Relaxed point defects in BaGeO3 (P212121)

Each is one defect in a periodic cell, named by the atoms that it adds and removes. Nearby atoms may have rearranged, and its site needn't be the most stable one. Unless it was free, the lattice is the bulk crystal's, which may come from another functional.

One O vacancy (Ba16Ge16O47), loosely relaxed in r2SCAN:
79
Lattice="9.2501 -5.7348 0 -9.2501 -5.7348 0 0 0 -12.875" pbc="T T T"
O -1.309 -10.232 -12.228
O -5.937 -4.501 -12.222
O -1.314 -4.513 -12.209
O 3.321 -4.513 -12.202
Ge 1.517 -10.35 -11.903
Ge -3.112 -4.619 -11.906
Ge 1.525 -4.623 -11.88
Ge 6.146 -4.625 -11.905
O -3.407 -6.329 -11.763
O 1.225 -6.341 -11.797
O -8.026 -6.323 -11.746
O 5.856 -6.334 -11.746
Ba -5.66 -7.554 -11.08
Ba -1.044 -7.552 -11.075
Ba 3.604 -7.553 -11.058
Ba -1.022 -1.828 -11.07
O -3.423 -9.236 -10.618
O 1.198 -9.223 -10.619
O -3.433 -3.508 -10.607
O 1.198 -3.522 -10.581
O -5.801 -6.368 -8.722
O -1.183 -6.393 -8.701
O 3.39 -6.401 -8.675
O 8.052 -6.357 -8.721
Ba 1.026 -10.398 -8.24
Ba -3.563 -4.698 -8.234
Ba 1.03 -4.744 -8.169
Ba 5.63 -4.677 -8.24
O -1.234 -9.227 -7.571
O 3.408 -9.232 -7.576
O -1.2 -3.439 -7.558
O 3.381 -3.443 -7.551
Ge -6.139 -7.463 -7.416
Ge -1.467 -7.505 -7.386
Ge 3.034 -7.534 -7.396
Ge -1.507 -1.731 -7.42
O -3.294 -7.418 -7.123
O 1.26 -7.445 -7.056
O 5.946 -7.381 -7.118
O 1.322 -1.558 -7.088
O -5.596 -6.904 -5.771
O -1 -1.139 -5.772
O -1.024 -6.982 -5.721
O 3.611 -7.034 -5.74
Ge -3.783 -6.876 -5.469
Ge 5.399 -6.871 -5.467
O 1.066 -5.167 -5.402
Ge 0.793 -1.043 -5.431
O -3.481 -5.165 -5.293
O 5.652 -5.152 -5.316
Ge 0.837 -6.946 -5.249
O -8.158 -5.07 -5.224
Ba -1.389 -9.695 -4.695
Ba -5.776 -4.002 -4.712
Ba -1.221 -3.94 -4.677
Ba 3.283 -3.925 -4.668
O -3.53 -7.995 -4.162
O -3.487 -2.243 -4.175
O 1.111 -2.195 -4.167
O -5.73 -5.093 -2.292
O -1.088 -5.088 -2.27
O 3.482 -5.085 -2.273
O 8.134 -5.094 -2.301
Ba -3.34 -6.772 -1.81
Ba 5.903 -6.788 -1.801
Ba 1.285 -1.036 -1.787
Ba 1.281 -6.733 -1.725
O -1.068 -7.997 -1.201
O 3.519 -7.996 -1.18
O 3.543 -2.255 -1.131
O -1.087 -2.25 -1.128
Ge -0.794 -9.707 -1.014
Ge -5.421 -3.965 -1.005
Ge -0.789 -3.957 -0.983
Ge 3.829 -3.966 -0.987
O 1.003 -9.812 -0.69
O -3.624 -4.058 -0.684
O 1.008 -4.064 -0.66
O 5.627 -4.086 -0.689

One O vacancy (Ba16Ge16O47, charge +2), loosely relaxed in HSE06:
79
Lattice="9.2501 -5.7348 0 -9.2501 -5.7348 0 0 0 -12.875" pbc="T T T"
O -5.934 -4.386 -12.258
O -1.309 -10.341 -12.243
O 3.313 -4.612 -12.198
O -1.329 -4.5 -12.131
Ge 1.54 -10.364 -11.972
Ge 1.525 -4.695 -11.872
Ge 6.149 -4.678 -11.924
Ge -3.126 -4.62 -11.85
O 5.839 -6.385 -11.826
O -7.955 -6.34 -11.811
O 1.223 -6.39 -11.669
O -3.428 -6.324 -11.727
Ba -1.002 -1.795 -11.211
Ba -5.667 -7.601 -11.123
Ba -1.071 -7.559 -11.071
Ba 3.623 -7.546 -11.053
O 1.173 -9.26 -10.688
O -3.433 -9.298 -10.641
O 1.219 -3.565 -10.588
O -3.446 -3.527 -10.541
O 7.957 -6.337 -8.888
O -5.578 -6.432 -8.75
O 3.43 -6.388 -8.65
O -1.277 -6.182 -8.604
Ba 0.936 -10.264 -8.361
Ba 1.093 -4.766 -8.299
Ba -3.709 -4.702 -8.233
Ba 5.531 -4.516 -8.245
O -1.269 -9.083 -7.737
O 3.315 -9.224 -7.514
Ge 3.066 -7.516 -7.382
Ge -6.025 -7.382 -7.381
Ge -1.575 -7.411 -7.411
O 3.243 -3.387 -7.431
Ge -1.544 -1.362 -7.391
O 1.493 -1.14 -7.189
O 6.002 -7.418 -7.071
O 1.283 -7.325 -7.108
O -3.356 -7.412 -7.025
O -0.587 -2.827 -6.859
O 8.452 -6.163 -5.991
Ge 0.504 -1.686 -5.851
O -1.029 -6.969 -5.741
O 3.625 -7.012 -5.736
O -5.615 -6.875 -5.695
Ge 0.763 -6.947 -5.413
Ge -3.838 -6.812 -5.381
Ge 5.392 -6.819 -5.448
O 5.642 -5.112 -5.385
O -3.511 -5.109 -5.312
O 1.088 -5.293 -5.024
Ba -1.463 -9.572 -4.558
Ba 3.319 -3.926 -4.567
Ba -1.321 -4.126 -4.408
Ba -5.717 -3.805 -4.438
O 1.068 -8.246 -4.294
O 0.97 -2.258 -4.327
O -3.397 -2.197 -4.214
O -3.518 -7.934 -4.104
O -5.658 -5.287 -2.253
O 3.518 -5.185 -2.262
O 8.122 -5.123 -2.32
O -1.148 -5.262 -2.14
Ba 1.271 -6.871 -1.842
Ba 5.923 -6.836 -1.772
Ba 1.275 -1.127 -1.829
Ba -3.38 -6.908 -1.657
O 3.555 -8.178 -1.623
O -1.061 -2.383 -1.23
O 3.469 -2.377 -1.152
O -1.075 -8.07 -1.114
Ge -5.376 -4.051 -1.063
Ge -0.789 -9.774 -1.007
Ge 3.813 -4.066 -0.975
Ge -0.801 -4.074 -0.928
O 1.006 -9.895 -0.755
O 5.611 -4.1 -0.678
O 0.988 -4.181 -0.64
O -3.611 -4.052 -0.628

One O vacancy (Ba16Ge16O47, charge +1, atomic moments summing to 0.7 μB), relaxed in HSE06:
79
Lattice="9.2501 -5.7348 0 -9.2501 -5.7348 0 0 0 -12.875" pbc="T T T"
O -1.297 -10.16 -12.255
O -1.345 -4.556 -12.194
O 3.311 -4.567 -12.22
O -5.958 -4.479 -12.231
Ge 1.505 -10.35 -11.923
Ge 1.519 -4.672 -11.934
Ge -3.143 -4.64 -11.891
Ge 6.179 -4.625 -11.91
O 1.217 -6.376 -11.829
O -3.432 -6.349 -11.778
O 5.906 -6.335 -11.779
O -8.032 -6.315 -11.709
Ba -5.654 -7.583 -11.079
Ba -1.043 -7.517 -11.121
Ba 3.61 -7.525 -11.143
Ba -1.037 -1.862 -11.081
O -3.419 -9.28 -10.6
O 1.179 -9.223 -10.647
O 1.187 -3.587 -10.622
O -3.448 -3.544 -10.584
O -5.8 -6.376 -8.719
O -1.223 -6.411 -8.711
O 3.465 -6.446 -8.725
O 8.078 -6.377 -8.729
Ba 0.989 -10.408 -8.385
Ba 1.01 -4.716 -8.282
Ba 5.626 -4.671 -8.223
Ba -3.604 -4.65 -8.201
O -1.208 -9.21 -7.491
O 3.324 -9.231 -7.463
O -1.133 -3.4 -7.453
O 3.309 -3.43 -7.524
Ge -1.533 -7.506 -7.404
Ge 3.092 -7.508 -7.409
Ge -6.154 -7.445 -7.409
Ge -1.461 -1.695 -7.388
O -3.325 -7.398 -7.081
O 5.995 -7.359 -7.09
O 1.313 -7.267 -7.12
O 1.316 -1.458 -7.071
O 3.644 -6.95 -5.777
O -5.644 -6.878 -5.763
O -1.004 -6.923 -5.772
O -0.957 -1.004 -5.767
Ge 5.43 -6.82 -5.462
Ge 0.782 -6.948 -5.423
Ge -3.853 -6.822 -5.449
Ge 0.816 -1.068 -5.379
O -3.513 -5.128 -5.306
O 5.674 -5.113 -5.306
O 1.107 -5.326 -4.912
Ba -1.248 -3.967 -4.619
Ba 3.324 -3.942 -4.628
Ba -5.725 -3.823 -4.561
Ba -1.465 -9.553 -4.534
O 1.086 -8.264 -4.322
O -3.559 -7.941 -4.16
O 1.081 -2.278 -4.166
O -3.492 -2.218 -4.191
O 8.164 -5.182 -2.3
O -5.73 -5.144 -2.283
O 3.528 -5.093 -2.279
O -1.17 -5.098 -2.248
Ba 1.27 -6.765 -1.941
Ba -3.369 -6.791 -1.765
Ba 5.921 -6.815 -1.779
Ba 1.272 -1.119 -1.721
O -1.076 -8.068 -1.404
O 3.514 -8.041 -1.299
Ge -0.773 -9.739 -1.063
O -1.097 -2.292 -1.082
O 3.531 -2.297 -1.089
Ge -5.441 -3.992 -1.018
Ge -0.822 -4 -0.96
Ge 3.846 -3.998 -0.979
O 1.006 -9.853 -0.71
O -3.656 -4.062 -0.652
O 0.976 -4.095 -0.683
O 5.634 -4.093 -0.676

One O vacancy (Ba16Ge16O47), relaxed in HSE06:
79
Lattice="9.2501 -5.7348 0 -9.2501 -5.7348 0 0 0 -12.875" pbc="T T T"
O -1.314 -10.238 -12.227
O -5.952 -4.533 -12.24
O -1.332 -4.537 -12.212
O 3.306 -4.507 -12.206
Ge 1.511 -10.382 -11.922
Ge -3.123 -4.649 -11.899
Ge 1.517 -4.647 -11.902
Ge 6.153 -4.64 -11.893
O -3.406 -6.355 -11.769
O 1.236 -6.357 -11.819
O 5.861 -6.346 -11.767
O -8.031 -6.341 -11.693
Ba -5.648 -7.566 -11.061
Ba 3.596 -7.561 -11.112
Ba -1.021 -7.542 -11.114
Ba -1.042 -1.852 -11.065
O 1.193 -9.245 -10.653
O -3.428 -9.282 -10.592
O -3.445 -3.55 -10.6
O 1.177 -3.578 -10.583
O -5.822 -6.397 -8.711
O -1.173 -6.414 -8.712
O 3.437 -6.432 -8.721
O 8.073 -6.396 -8.725
Ba 1.002 -10.477 -8.36
Ba -3.561 -4.666 -8.197
Ba 1.021 -4.688 -8.189
Ba 5.606 -4.674 -8.205
O -1.211 -9.243 -7.555
O 3.367 -9.253 -7.547
O -1.178 -3.412 -7.489
O 3.332 -3.423 -7.501
Ge -1.494 -7.533 -7.428
Ge 3.094 -7.54 -7.433
Ge -6.209 -7.442 -7.378
Ge -1.449 -1.694 -7.354
O -3.28 -7.404 -7.109
O 1.309 -7.385 -7.123
O 5.979 -7.358 -7.098
O 1.293 -1.492 -7.014
O -0.984 -7.016 -5.771
O 3.625 -7.017 -5.789
O -5.58 -6.868 -5.77
O -0.995 -1.039 -5.743
Ge -3.789 -6.826 -5.473
Ge 5.409 -6.836 -5.468
Ge 0.801 -6.934 -5.444
O -3.457 -5.128 -5.321
O 5.622 -5.122 -5.305
Ge 0.854 -0.826 -5.281
O 1.102 -5.249 -5.176
Ba -5.785 -3.922 -4.651
Ba -1.417 -9.657 -4.643
Ba -1.183 -3.821 -4.634
Ba 3.267 -3.847 -4.624
O 1.128 -8.134 -4.23
O -3.496 -7.943 -4.177
O -3.529 -2.213 -4.172
O 1.061 -2.227 -4.187
O -5.729 -5.091 -2.304
O -1.117 -5.081 -2.272
O 3.499 -5.079 -2.265
O 8.099 -5.086 -2.297
Ba 1.284 -6.778 -1.867
Ba -3.331 -6.778 -1.801
Ba 5.9 -6.787 -1.794
Ba 1.275 -1.098 -1.805
O -1.066 -8.013 -1.166
O 3.525 -8.018 -1.163
O -1.103 -2.275 -1.114
O 3.548 -2.268 -1.134
Ge -0.797 -9.719 -1.009
Ge -5.427 -3.985 -1.006
Ge -0.804 -3.978 -0.977
Ge 3.835 -3.971 -0.978
O 0.989 -9.88 -0.702
O -3.641 -4.091 -0.666
O 0.987 -4.066 -0.657
O 5.621 -4.089 -0.66

Fe in place of one Ge atom (Ba16FeGe15O48, charge -2, atomic moments summing to 3.8 μB), loosely relaxed in r2SCAN:
80
Lattice="9.2501 -5.7348 0 -9.2501 -5.7348 0 0 0 -12.875" pbc="T T T"
O -1.306 -10.275 -12.207
O 3.311 -4.575 -12.219
O -5.933 -4.495 -12.185
O -1.314 -4.533 -12.19
Ge 1.523 -10.366 -11.867
Ge 6.15 -4.659 -11.896
Ge -3.112 -4.639 -11.876
Ge 1.512 -4.643 -11.886
O 5.866 -6.366 -11.729
O -8.014 -6.343 -11.741
O -3.422 -6.347 -11.744
O 1.205 -6.343 -11.693
Ba 3.591 -7.545 -11.051
Ba -5.664 -7.61 -11.024
Ba -1.045 -7.577 -11.045
Ba -1.011 -1.855 -11.019
O -3.432 -9.265 -10.618
O 1.19 -9.247 -10.583
O -3.438 -3.512 -10.597
O 1.213 -3.489 -10.626
O -1.26 -6.367 -8.76
O 3.453 -6.405 -8.709
O -5.85 -6.316 -8.729
O 8.086 -6.334 -8.688
Ba 1.036 -10.335 -8.157
Ba 1.037 -4.798 -8.202
Ba -3.614 -4.677 -8.2
Ba 5.688 -4.674 -8.196
O 3.42 -3.43 -7.756
O -1.225 -3.459 -7.731
O -1.245 -9.175 -7.584
O 3.416 -9.19 -7.501
Ge -6.128 -7.478 -7.458
Ge 2.967 -7.491 -7.416
Ge -1.468 -7.442 -7.392
Ge -1.492 -1.767 -7.437
O 1.197 -7.464 -7.245
O -3.336 -7.403 -7.173
O 5.969 -7.397 -7.125
O 1.332 -1.661 -7.107
O -5.596 -7.014 -5.794
O -1.142 -6.851 -5.754
O 3.617 -6.898 -5.801
O -0.97 -1.351 -5.754
O 1.146 -4.917 -5.563
Ge -3.775 -6.854 -5.501
Ge 5.411 -6.85 -5.486
Ge 0.813 -1.15 -5.445
O -8.18 -5.167 -5.32
O -3.592 -5.124 -5.343
O 5.773 -5.149 -5.321
Fe 0.903 -6.746 -5.238
Ba -1.2 -4.104 -4.759
Ba 3.33 -3.945 -4.718
Ba -1.17 -9.479 -4.638
Ba -5.971 -3.846 -4.622
O -3.504 -7.932 -4.155
O -3.549 -2.227 -4.178
O 1.173 -2.194 -4.103
O 1.118 -8.118 -3.982
O -1.145 -5.071 -2.262
O 3.505 -5.081 -2.299
O 8.15 -5.091 -2.273
O -5.739 -5.102 -2.239
Ba 5.935 -6.779 -1.852
Ba -3.365 -6.763 -1.815
Ba 1.272 -6.821 -1.812
Ba 1.289 -1.033 -1.773
O -1.124 -8.005 -1.107
O 3.567 -7.986 -1.127
O -1.082 -2.25 -1.063
O 3.542 -2.275 -1.072
Ge -0.788 -9.707 -0.982
Ge -5.413 -3.962 -0.97
Ge -0.802 -3.967 -0.97
Ge 3.828 -3.991 -0.988
O -3.618 -4.083 -0.657
O 0.995 -4.094 -0.666
O 5.625 -4.123 -0.677
O 1.005 -9.805 -0.644

Fe in place of one Ge atom (Ba16FeGe15O48, atomic moments summing to 3.8 μB), relaxed in r2SCAN:
80
Lattice="9.2501 -5.7348 0 -9.2501 -5.7348 0 0 0 -12.875" pbc="T T T"
O -1.31 -10.257 -12.204
O -5.928 -4.516 -12.206
O -1.301 -4.525 -12.216
O 3.32 -4.537 -12.218
Ge 1.525 -10.365 -11.891
Ge -3.096 -4.631 -11.897
Ge 1.523 -4.637 -11.901
Ge 6.142 -4.635 -11.898
O -8.021 -6.341 -11.763
O 5.853 -6.345 -11.751
O -3.396 -6.339 -11.741
O 1.223 -6.347 -11.749
Ba -5.66 -7.565 -11.087
Ba -1.035 -7.566 -11.064
Ba 3.602 -7.559 -11.069
Ba -1.023 -1.822 -11.08
O 1.201 -9.253 -10.595
O -3.425 -9.249 -10.606
O -3.418 -3.51 -10.608
O 1.204 -3.509 -10.62
O -5.823 -6.373 -8.721
O -1.187 -6.382 -8.691
O 3.456 -6.375 -8.705
O 8.053 -6.357 -8.709
Ba 1.033 -4.719 -8.255
Ba 1.038 -10.401 -8.2
Ba -3.599 -4.689 -8.23
Ba 5.677 -4.671 -8.214
O -1.227 -3.466 -7.602
O 3.402 -3.467 -7.575
O -1.202 -9.177 -7.499
O 3.41 -9.191 -7.542
Ge -6.151 -7.494 -7.433
Ge -1.499 -7.464 -7.364
Ge 3.103 -7.479 -7.404
Ge -1.515 -1.758 -7.43
O -3.313 -7.382 -7.105
O 1.319 -7.362 -7.102
O 5.94 -7.381 -7.105
O 1.304 -1.644 -7.117
O -5.638 -6.951 -5.776
O -1 -1.236 -5.766
O -1.053 -6.878 -5.7
O 3.629 -6.922 -5.749
Ge -3.841 -6.841 -5.455
O 1.056 -5.102 -5.461
Fe 0.803 -6.802 -5.407
Ge 5.429 -6.839 -5.448
Ge 0.794 -1.13 -5.449
O -8.162 -5.158 -5.268
O -3.566 -5.129 -5.296
O 5.736 -5.132 -5.288
Ba -5.903 -3.913 -4.655
Ba -1.317 -3.928 -4.67
Ba 3.375 -3.911 -4.665
Ba -1.269 -9.621 -4.637
O -3.546 -7.97 -4.164
O 1.069 -8.002 -4.181
O 1.123 -2.269 -4.174
O -3.506 -2.236 -4.166
O -5.734 -5.103 -2.274
O -1.102 -5.104 -2.29
O 3.501 -5.103 -2.291
O 8.146 -5.104 -2.271
Ba -3.349 -6.786 -1.794
Ba 1.275 -6.808 -1.752
Ba 5.918 -6.783 -1.8
Ba 1.281 -1.046 -1.811
O 3.542 -8.006 -1.151
O -1.092 -8.008 -1.144
O -1.079 -2.274 -1.145
O 3.533 -2.276 -1.14
Ge -0.791 -9.716 -0.983
Ge -5.411 -3.979 -0.988
Ge -0.785 -3.982 -0.999
Ge 3.828 -3.985 -0.999
O 1.007 -9.805 -0.667
O -3.615 -4.084 -0.676
O 1.011 -4.102 -0.686
O 5.626 -4.09 -0.68

Fe in place of one Ge atom (Ba16FeGe15O48, charge +2, atomic moments summing to 1.9 μB), relaxed in r2SCAN:
80
Lattice="9.2501 -5.7348 0 -9.2501 -5.7348 0 0 0 -12.875" pbc="T T T"
O -1.304 -10.262 -12.215
O -5.923 -4.55 -12.219
O -1.292 -4.489 -12.214
O 3.327 -4.453 -12.195
Ge 1.527 -10.361 -11.913
Ge -3.088 -4.613 -11.903
Ge 1.533 -4.586 -11.901
Ge 6.15 -4.6 -11.878
O -3.368 -6.324 -11.753
O 1.248 -6.305 -11.799
O -8.029 -6.327 -11.707
O 5.822 -6.303 -11.715
Ba -1.006 -7.543 -11.151
Ba 3.583 -7.568 -11.104
Ba -5.632 -7.511 -11.129
Ba -1.058 -1.791 -11.13
O -3.391 -9.211 -10.582
O 1.216 -9.225 -10.63
O -3.422 -3.505 -10.602
O 1.194 -3.485 -10.599
O -5.79 -6.406 -8.696
O -1.089 -6.37 -8.706
O 7.976 -6.411 -8.705
O 3.329 -6.344 -8.674
Ba 1.015 -10.549 -8.359
Ba -3.598 -4.69 -8.264
Ba 5.641 -4.694 -8.265
Ba 1.027 -4.57 -8.295
O 3.309 -9.208 -7.584
O -1.161 -9.221 -7.535
Ge -1.489 -7.528 -7.495
O -1.25 -3.483 -7.459
O 3.406 -3.482 -7.452
Ge -6.14 -7.502 -7.397
Ge 3.165 -7.497 -7.405
Ge -1.586 -1.775 -7.399
O -3.243 -7.37 -7.107
O 5.852 -7.413 -7.081
O 1.309 -1.647 -7.118
O 1.27 -7.325 -7.029
O -5.592 -6.901 -5.764
O -0.923 -6.94 -5.77
O -1.043 -1.154 -5.773
O 3.555 -6.99 -5.721
Fe 0.76 -6.86 -5.484
Ge -3.799 -6.839 -5.458
Ge 0.764 -1.114 -5.469
Ge 5.36 -6.85 -5.419
O -8.154 -5.151 -5.262
O -3.467 -5.142 -5.302
O 5.647 -5.142 -5.303
O 1.076 -5.298 -5.161
Ba -1.349 -9.785 -4.66
Ba -5.827 -4.036 -4.66
Ba -1.373 -3.776 -4.513
Ba 3.442 -3.801 -4.529
O 1.069 -7.92 -4.291
O -3.459 -7.986 -4.202
O 1.083 -2.301 -4.234
O -3.555 -2.235 -4.138
O -5.712 -5.108 -2.293
O -1.064 -5.129 -2.278
O 3.526 -5.126 -2.255
O 8.125 -5.112 -2.291
Ba -3.313 -6.792 -1.77
Ba 1.276 -1.059 -1.806
Ba 1.295 -6.756 -1.692
Ba 5.879 -6.784 -1.729
O 3.55 -2.277 -1.255
O -1.052 -8.016 -1.165
O -1.095 -2.284 -1.234
O 3.516 -8.021 -1.128
Ge -0.79 -9.731 -1.001
Ge -5.407 -3.992 -0.994
Ge -0.777 -3.977 -1.002
Ge 3.847 -3.969 -0.99
O 1.01 -9.846 -0.7
O -3.608 -4.07 -0.683
O 1.021 -4.041 -0.68
O 5.64 -4.049 -0.66

Fe in place of one Ge atom (Ba16FeGe15O48, charge -4, atomic moments summing to 2.6 μB), loosely relaxed in r2SCAN:
80
Lattice="9.2501 -5.7348 0 -9.2501 -5.7348 0 0 0 -12.875" pbc="T T T"
O -1.278 -10.289 -12.192
O 3.318 -4.574 -12.216
O -5.924 -4.497 -12.184
O -1.322 -4.494 -12.147
Ge 1.522 -10.373 -11.883
Ge 6.168 -4.655 -11.877
Ge -3.131 -4.627 -11.853
Ge 1.512 -4.603 -11.896
O -8.003 -6.357 -11.748
O 5.864 -6.371 -11.749
O -3.409 -6.349 -11.739
O 1.196 -6.286 -11.585
Ba 3.582 -7.532 -11.067
Ba -5.652 -7.607 -11.01
Ba -1.035 -7.581 -11.031
Ba -1.017 -1.836 -11.007
O 1.226 -3.405 -10.667
O -3.41 -9.256 -10.591
O 1.194 -9.238 -10.603
O -3.469 -3.503 -10.564
O -1.3 -6.375 -8.758
O 3.559 -6.429 -8.725
O -5.832 -6.303 -8.722
O 8.082 -6.3 -8.679
Ba 1.03 -4.869 -8.331
Ba 1.054 -10.305 -8.157
Ba -3.603 -4.686 -8.175
Ba 5.695 -4.663 -8.175
O 3.414 -3.434 -7.854
O -1.21 -3.451 -7.846
O 1.182 -7.545 -7.579
O -1.229 -9.18 -7.538
Ge -6.122 -7.496 -7.475
Ge 2.947 -7.504 -7.465
Ge -1.477 -1.778 -7.459
O 3.438 -9.204 -7.45
Ge -1.417 -7.437 -7.365
O -3.312 -7.437 -7.162
O 5.985 -7.437 -7.13
O 1.338 -1.658 -7.127
O -5.588 -7.08 -5.798
O 3.598 -6.894 -5.846
O 1.116 -4.913 -5.823
O -0.959 -1.41 -5.761
O -1.145 -6.841 -5.723
Ge -3.766 -6.89 -5.494
Ge 5.394 -6.865 -5.511
Ge 0.822 -1.186 -5.452
O 5.769 -5.164 -5.356
O -8.178 -5.203 -5.307
O -3.61 -5.15 -5.348
Fe 0.96 -6.587 -5.024
Ba -1.158 -4.181 -4.779
Ba 3.229 -4.06 -4.751
Ba -1.139 -9.447 -4.648
Ba -5.997 -3.82 -4.632
O -3.586 -2.227 -4.183
O -3.495 -7.949 -4.13
O 1.174 -2.239 -4.107
O 1.092 -8.154 -4.021
O -5.724 -5.118 -2.259
O 3.565 -5.081 -2.29
O 8.142 -5.097 -2.297
O -1.243 -5.042 -2.231
Ba 1.266 -6.804 -1.857
Ba 5.928 -6.766 -1.856
Ba -3.361 -6.765 -1.802
Ba 1.291 -1.042 -1.777
O -1.113 -7.999 -1.076
O 3.568 -7.983 -1.149
Ge -0.789 -9.715 -0.992
Ge -5.418 -3.965 -0.984
Ge 3.856 -3.977 -0.983
O 3.539 -2.257 -1.033
O -1.079 -2.219 -1.033
Ge -0.835 -3.95 -0.949
O 1.018 -9.835 -0.681
O 0.976 -4.107 -0.689
O 5.657 -4.089 -0.663
O -3.618 -4.069 -0.646

Fe in place of one Ge atom (Ba16FeGe15O48, charge -3, atomic moments summing to 2.9 μB), loosely relaxed in r2SCAN:
80
Lattice="9.2501 -5.7348 0 -9.2501 -5.7348 0 0 0 -12.875" pbc="T T T"
O -1.366 -10.342 -12.229
O -1.376 -4.614 -12.198
O 3.297 -4.638 -12.229
O -5.984 -4.236 -12.178
Ge 1.496 -10.315 -11.887
O -3.554 -6.331 -11.856
Ge 1.513 -4.701 -11.88
Ge 6.086 -4.699 -11.879
Ge -3.18 -4.633 -11.874
O -7.965 -6.305 -11.808
O 5.771 -6.392 -11.621
O 1.239 -6.351 -11.416
Ba -1.128 -7.556 -11.069
Ba -1.006 -1.842 -11.058
Ba -5.701 -7.617 -10.901
O 1.186 -3.429 -10.745
O -3.459 -9.255 -10.643
O 1.101 -9.265 -10.562
Ba 3.533 -7.602 -10.594
O -3.463 -3.538 -10.557
O -1.666 -6.395 -8.867
O 8.154 -6.322 -8.767
O -5.865 -6.157 -8.73
O 3.433 -6.321 -8.296
Ba 1.13 -4.655 -8.291
Ba 5.672 -4.609 -8.163
Ba 1.033 -10.355 -8.105
Ba -3.634 -4.651 -8.106
O 3.402 -3.337 -7.928
O -1.15 -3.451 -7.817
O 0.6 -7.301 -7.584
O -1.371 -9.177 -7.513
Ge -1.191 -7.413 -7.51
Ge -1.353 -1.752 -7.493
O 3.256 -9.039 -7.416
Ge -5.834 -7.37 -7.422
O -3.867 -7.392 -7.246
O 1.488 -1.621 -7.156
O 6.117 -7.411 -7.102
Ge 2.945 -7.356 -6.936
O -1.691 -6.826 -5.869
O -0.801 -1.323 -5.841
O 1.156 -5.013 -5.661
O -5.695 -6.928 -5.639
Fe 1.101 -6.84 -5.592
Ge -3.647 -6.85 -5.526
Ge 1.015 -1.187 -5.482
O 3.984 -7.147 -5.396
Ge 5.749 -6.876 -5.402
O 5.878 -5.127 -5.377
O -3.631 -5.092 -5.258
O -8.147 -5.197 -5.183
Ba -1.16 -4.073 -4.8
Ba 3.396 -3.939 -4.773
Ba -1.204 -9.495 -4.684
Ba -5.936 -3.987 -4.545
O 1.037 -8.059 -4.239
O -3.553 -7.973 -4.158
O 1.2 -2.297 -4.136
O -2.946 -2.141 -4.085
O -1.207 -5.085 -2.305
O 3.464 -5.091 -2.334
O 8.12 -5.111 -2.281
O -5.744 -5.229 -2.124
Ba 1.257 -6.859 -2.017
Ba -3.442 -6.789 -1.853
Ba 5.946 -6.846 -1.776
Ba 1.264 -1.046 -1.847
O 3.524 -8.07 -1.581
O -1.162 -8.016 -1.133
O 3.482 -2.324 -1.06
Ge -0.847 -9.725 -0.988
Ge -0.829 -4.047 -0.966
Ge 3.79 -4.032 -0.997
Ge -5.437 -3.939 -1.001
O -1.023 -2.313 -0.998
O 0.951 -9.771 -0.661
O 0.952 -4.338 -0.689
O 5.586 -4.197 -0.681
O -3.65 -3.961 -0.629

Fe in place of one Ge atom (Ba16FeGe15O48, charge -1, atomic moments summing to 4.7 μB), relaxed in r2SCAN:
80
Lattice="9.2501 -5.7348 0 -9.2501 -5.7348 0 0 0 -12.875" pbc="T T T"
O -1.3 -10.255 -12.204
O 3.318 -4.556 -12.21
O -5.93 -4.508 -12.197
O -1.308 -4.539 -12.202
Ge 1.524 -10.365 -11.879
Ge -3.106 -4.637 -11.887
Ge 1.519 -4.644 -11.885
Ge 6.155 -4.643 -11.894
O 5.871 -6.354 -11.746
O -8.017 -6.341 -11.749
O -3.413 -6.344 -11.736
O 1.217 -6.349 -11.72
Ba -1.037 -7.565 -11.062
Ba 3.602 -7.55 -11.081
Ba -5.663 -7.589 -11.048
Ba -1.013 -1.845 -11.04
O -3.427 -9.259 -10.606
O 1.198 -9.248 -10.59
O -3.423 -3.507 -10.606
O 1.211 -3.514 -10.602
O -5.842 -6.353 -8.724
O -1.239 -6.381 -8.729
O 3.48 -6.387 -8.732
O 8.075 -6.346 -8.7
Ba 1.037 -10.359 -8.168
Ba 1.036 -4.756 -8.181
Ba -3.595 -4.687 -8.218
Ba 5.67 -4.683 -8.197
O -1.219 -3.461 -7.656
O -1.243 -9.184 -7.551
O 3.441 -9.204 -7.555
O 3.4 -3.456 -7.641
Ge -6.146 -7.487 -7.438
Ge -1.534 -7.467 -7.395
Ge 3.073 -7.498 -7.446
Ge -1.496 -1.758 -7.43
O 1.296 -7.435 -7.213
O -3.361 -7.394 -7.141
O 5.962 -7.384 -7.115
O 1.311 -1.649 -7.104
O -5.633 -6.974 -5.776
O -1.104 -6.89 -5.756
O 3.628 -6.923 -5.8
O -0.987 -1.284 -5.754
Ge -3.828 -6.841 -5.471
Ge 5.422 -6.842 -5.467
Fe 0.82 -6.84 -5.425
O 1.108 -5.042 -5.387
Ge 0.802 -1.12 -5.442
O -8.176 -5.141 -5.307
O -3.575 -5.123 -5.321
O 5.747 -5.138 -5.297
Ba -1.241 -4.004 -4.72
Ba 3.325 -3.936 -4.69
Ba -1.228 -9.554 -4.636
Ba -5.948 -3.863 -4.641
O -3.525 -7.944 -4.158
O -3.531 -2.232 -4.172
O 1.111 -8.023 -4.067
O 1.146 -2.202 -4.127
O -5.739 -5.1 -2.261
O -1.125 -5.08 -2.273
O 3.512 -5.088 -2.285
O 8.152 -5.098 -2.268
Ba -3.357 -6.775 -1.806
Ba 1.279 -6.792 -1.834
Ba 5.928 -6.779 -1.832
Ba 1.283 -1.041 -1.785
O -1.102 -8.002 -1.135
O 3.555 -7.995 -1.139
O -1.084 -2.26 -1.089
O 3.54 -2.272 -1.095
Ge -0.784 -9.706 -0.984
Ge -5.415 -3.97 -0.981
Ge -0.792 -3.972 -0.977
Ge 3.833 -3.985 -0.983
O 1.011 -9.804 -0.657
O -3.618 -4.09 -0.668
O 1.004 -4.09 -0.664
O 5.631 -4.103 -0.674
